Relaxed crystal structures

Ag6SiO4(SO4) (I41/amd), relaxed in r2SCANh:
{"group": "I4_1/amd", "origin": 2, "cell": {"a": 6.954, "c": 17.979}, "sites": [["Ag", "8e", 0, 0.25, 0.1125], ["Ag", "16f", 0.2077, 0, 0], ["Si", "4a", 0, 0.75, 0.125], ["S", "4b", 0, 0.25, 0.375], ["O", "16h", 0, 0.056, 0.8233], ["O", "16h", 0, 0.0761, 0.4223]]}
